Relaxed structures: P-4m2 HgCdTe2(001) [zincblende (100)] on P-3m1 SrMg2Sb2(10-11)

6 cells of HgCdTe2(001) on 3 of SrMg2Sb2(10-11), with [100] along [2-1-1-3]; the film is strained by +2.3% and −4.3% in the plane and +1.6% along its normal. The learned potential PET-MAD placed the film on the substrate, for up to three pairs of terminations. DFT then relaxed up to 6 Å on each side of the interface, with the rest of the substrate held and the rest of the film rigid, and the same atoms of each slab alone.

The interface (24 Cd, 24 Hg, 42 Mg, 42 Sb, 21 Sr and 48 Te atoms), relaxed in r2SCAN+rVV10:
201
Lattice="2.3568 8.8251 0 -14.1408 0 0 0 0 64" pbc="T T F"
Mg -9.428 2.51 7.297
Mg -4.714 2.51 7.297
Mg 0 2.51 7.297
Sb -11.784 3.942 7.655
Sb -7.07 3.942 7.655
Sb -2.357 3.942 7.655
Sr -9.427 6.354 8.014
Sr -4.714 6.354 8.014
Sr 0 6.354 8.014
Sb -11.784 8.712 8.173
Sb -7.071 8.712 8.173
Sb -2.357 8.712 8.173
Mg -11.784 1.259 9.059
Mg -7.07 1.259 9.059
Mg -2.356 1.259 9.059
Mg -11.781 4.345 10.507
Mg -7.068 4.345 10.507
Mg -2.354 4.345 10.507
Sb -9.427 5.801 11.301
Sb -4.714 5.801 11.301
Sb 0 5.801 11.301
Sr -11.784 8.229 11.566
Sr -7.071 8.229 11.566
Sr -2.357 8.229 11.566
Sb -11.784 1.799 11.855
Sb -7.07 1.799 11.855
Sb -2.357 1.799 11.855
Mg -9.427 3.223 12.647
Mg -4.714 3.223 12.647
Mg 0 3.223 12.647
Mg -9.427 6.258 14.133
Mg -4.714 6.258 14.133
Mg 0 6.258 14.133
Sb -11.784 7.683 14.924
Sb -7.07 7.683 14.924
Sb -2.357 7.683 14.924
Sr -11.784 1.272 15.199
Sr -7.07 1.272 15.199
Sr -2.357 1.272 15.199
Sb -9.427 3.687 15.474
Sb -4.714 3.687 15.474
Sb 0 3.687 15.474
Mg -11.784 5.111 16.266
Mg -7.07 5.111 16.266
Mg -2.357 5.111 16.266
Mg -11.784 8.147 17.752
Mg -7.07 8.147 17.752
Mg -2.357 8.147 17.752
Sb -11.784 0.746 18.543
Sb -7.07 0.746 18.543
Sb -2.357 0.746 18.543
Sr -9.427 3.161 18.818
Sr -4.714 3.161 18.818
Sr 0 3.161 18.818
Sb -11.784 5.575 19.093
Sb -7.07 5.575 19.093
Sb -2.357 5.575 19.093
Mg -9.427 7 19.885
Mg -4.714 7 19.885
Mg 0 7 19.885
Mg -11.784 1.21 21.371
Mg -7.07 1.21 21.371
Mg -2.357 1.21 21.371
Sb -9.427 2.634 22.163
Sb -4.714 2.634 22.163
Sb 0 2.634 22.163
Sr -11.784 5.049 22.437
Sr -7.07 5.049 22.437
Sr -2.357 5.049 22.437
Sb -9.427 7.463 22.712
Sb -4.714 7.463 22.712
Sb 0 7.463 22.712
Mg -9.427 0.063 23.504
Mg -4.714 0.063 23.504
Mg 0 0.063 23.504
Mg -9.427 3.098 24.99
Mg -4.714 3.098 24.99
Mg 0 3.098 24.99
Sb -11.784 4.522 25.782
Sb -7.07 4.522 25.782
Sb -2.357 4.522 25.782
Sr -9.454 6.93 26.034
Sr 0.026 6.941 26.041
Sr -4.717 6.939 26.058
Sb -9.449 0.5 26.323
Sb -4.68 0.502 26.336
Sb 0.038 0.523 26.345
Mg -7.052 1.887 27.062
Mg -2.315 1.934 27.077
Mg -11.776 1.989 27.156
Mg -7.071 4.844 28.632
Mg -11.806 5.002 28.557
Mg -2.244 5.079 28.608
Sb 0.066 6.521 29.336
Sb -4.771 6.324 29.461
Sb -9.445 6.359 29.504
Sr -9.51 0.004 29.661
Sr -14.098 0.057 29.801
Sb -6.981 2.206 29.848
Sr -2.258 8.742 29.773
Sb -2.238 2.5 29.884
Sb -11.763 2.477 29.979
Mg -9.256 3.565 30.615
Mg -4.716 3.683 30.688
Mg 0.138 4.081 30.723
Hg -10.595 5.741 31.994
Hg -5.04 7.476 32.041
Hg -2.018 1.953 32.785
Te -2.501 7.204 33.142
Te -7.38 8.575 33.066
Te -13.716 0.871 33.25
Te -8.308 4.211 33.23
Te 1.108 5.486 33.248
Te -4.446 2.968 33.467
Cd -9.02 1.949 34.715
Cd -13.229 3.221 34.917
Cd -7.854 6.45 34.886
Cd -4.861 0.489 34.959
Cd -3.396 5.176 34.95
Cd 1.827 7.694 34.993
Te -1.296 4.121 36.525
Te -5.687 5.662 36.543
Te -6.986 1.23 36.572
Te -11.084 2.619 36.565
Te -10.045 7.071 36.556
Te -0.284 8.589 36.581
Hg -11.783 0.467 38.217
Hg -1.963 1.938 38.217
Hg -6.284 3.409 38.217
Hg -10.605 4.88 38.217
Hg -0.785 6.351 38.217
Hg -5.105 7.822 38.217
Te 0.197 1.203 39.888
Te -4.123 2.674 39.888
Te -8.444 4.144 39.888
Te 1.376 5.615 39.888
Te -2.945 7.086 39.888
Te -7.266 8.557 39.888
Cd -4.713 0.467 41.546
Cd -9.033 1.938 41.546
Cd 0.787 3.409 41.546
Cd -3.534 4.88 41.546
Cd -7.855 6.351 41.546
Cd 1.965 7.822 41.546
Te -6.873 1.203 43.203
Te -11.194 2.674 43.203
Te -1.374 4.144 43.203
Te -5.695 5.615 43.203
Te -10.015 7.086 43.203
Te -0.195 8.557 43.203
Hg -11.783 0.467 44.875
Hg -1.963 1.938 44.875
Hg -6.284 3.409 44.875
Hg -10.605 4.88 44.875
Hg -0.785 6.351 44.875
Hg -5.105 7.822 44.875
Te 0.197 1.203 46.547
Te -4.123 2.674 46.547
Te -8.444 4.144 46.547
Te 1.376 5.615 46.547
Te -2.945 7.086 46.547
Te -7.266 8.557 46.547
Cd -4.713 0.467 48.204
Cd -9.033 1.938 48.204
Cd 0.787 3.409 48.204
Cd -3.534 4.88 48.204
Cd -7.855 6.351 48.204
Cd 1.965 7.822 48.204
Te -6.873 1.203 49.862
Te -11.194 2.674 49.862
Te -1.374 4.144 49.862
Te -5.695 5.615 49.862
Te -10.015 7.086 49.862
Te -0.195 8.557 49.862
Hg -11.783 0.467 51.533
Hg -1.963 1.938 51.533
Hg -6.284 3.409 51.533
Hg -10.605 4.88 51.533
Hg -0.785 6.351 51.533
Hg -5.105 7.822 51.533
Te 0.212 1.207 53.203
Te -4.142 2.663 53.206
Te -8.43 4.149 53.203
Te 1.357 5.605 53.206
Te -2.931 7.091 53.203
Te -7.284 8.547 53.206
Cd -9.032 1.935 54.841
Cd -3.533 4.877 54.841
Cd 1.966 7.818 54.841
Cd -4.715 0.463 54.885
Cd 0.784 3.404 54.885
Cd -7.858 6.346 54.885
Te -2.429 0.065 56.577
Te -6.993 0.881 56.586
Te -11.07 3.007 56.577
Te -1.494 3.823 56.586
Te -5.571 5.949 56.577
Te -10.135 6.764 56.586
Hg -11.776 0.472 56.7
Hg -6.277 3.414 56.7
Hg -0.778 6.356 56.7

The strained slab of P-4m2 HgCdTe2(001) [zincblende (100)] alone (24 Cd, 24 Hg and 48 Te atoms), relaxed in r2SCAN+rVV10:
96
Lattice="2.3568 8.8251 0 -14.1408 0 0 0 0 38.4" pbc="T T F"
Hg -1.978 1.942 7.375
Hg -10.62 4.883 7.375
Hg -5.121 7.824 7.375
Te -13.62 1.128 7.504
Te -4.476 2.76 7.506
Te -8.121 4.07 7.504
Te 1.023 5.701 7.506
Te -2.622 7.011 7.504
Te -7.618 8.643 7.506
Cd -4.725 0.472 9.236
Cd -9.045 1.944 9.193
Cd 0.774 3.413 9.237
Cd -3.546 4.885 9.193
Cd -7.867 6.356 9.237
Cd 1.953 7.827 9.193
Te -6.901 1.194 10.886
Te -11.19 2.688 10.886
Te -1.402 4.136 10.887
Te -5.691 5.63 10.886
Te -10.044 7.077 10.887
Te -0.192 8.572 10.886
Hg -11.792 0.469 12.544
Hg -1.972 1.94 12.544
Hg -6.292 3.411 12.544
Hg -10.613 4.882 12.544
Hg -0.793 6.352 12.544
Hg -5.114 7.823 12.544
Te 0.189 1.204 14.216
Te -4.132 2.675 14.216
Te -8.453 4.146 14.216
Te 1.367 5.617 14.216
Te -2.954 7.088 14.216
Te -7.274 8.559 14.216
Cd -4.721 0.469 15.873
Cd -9.042 1.94 15.873
Cd 0.778 3.411 15.873
Cd -3.543 4.882 15.873
Cd -7.864 6.352 15.873
Cd 1.956 7.823 15.873
Te -6.882 1.204 17.53
Te -11.202 2.675 17.53
Te -1.382 4.146 17.53
Te -5.703 5.617 17.53
Te -10.024 7.088 17.53
Te -0.204 8.559 17.53
Hg -11.792 0.469 19.202
Hg -1.972 1.94 19.202
Hg -6.292 3.411 19.202
Hg -10.613 4.882 19.202
Hg -0.793 6.352 19.202
Hg -5.114 7.823 19.202
Te 0.189 1.204 20.874
Te -4.132 2.675 20.874
Te -8.453 4.146 20.874
Te 1.367 5.617 20.874
Te -2.954 7.088 20.874
Te -7.274 8.559 20.874
Cd -4.721 0.469 22.531
Cd -9.042 1.94 22.531
Cd 0.778 3.411 22.531
Cd -3.543 4.882 22.531
Cd -7.864 6.352 22.531
Cd 1.956 7.823 22.531
Te -6.882 1.204 24.189
Te -11.202 2.675 24.189
Te -1.382 4.146 24.189
Te -5.703 5.617 24.189
Te -10.024 7.088 24.189
Te -0.204 8.559 24.189
Hg -11.792 0.469 25.86
Hg -1.972 1.94 25.86
Hg -6.292 3.411 25.86
Hg -10.613 4.882 25.86
Hg -0.793 6.352 25.86
Hg -5.114 7.823 25.86
Te 0.203 1.209 27.53
Te -4.151 2.665 27.533
Te -8.438 4.151 27.53
Te 1.349 5.607 27.533
Te -2.939 7.092 27.53
Te -7.293 8.549 27.533
Cd -4.724 0.464 29.212
Cd -9.04 1.937 29.168
Cd 0.775 3.406 29.212
Cd -3.541 4.878 29.168
Cd -7.866 6.348 29.212
Cd 1.958 7.82 29.168
Te -2.437 0.067 30.904
Te -7.002 0.883 30.913
Te -11.079 3.009 30.904
Te -1.502 3.824 30.913
Te -5.58 5.95 30.904
Te -10.144 6.766 30.913
Hg -11.785 0.474 31.027
Hg -6.285 3.416 31.027
Hg -0.786 6.357 31.027
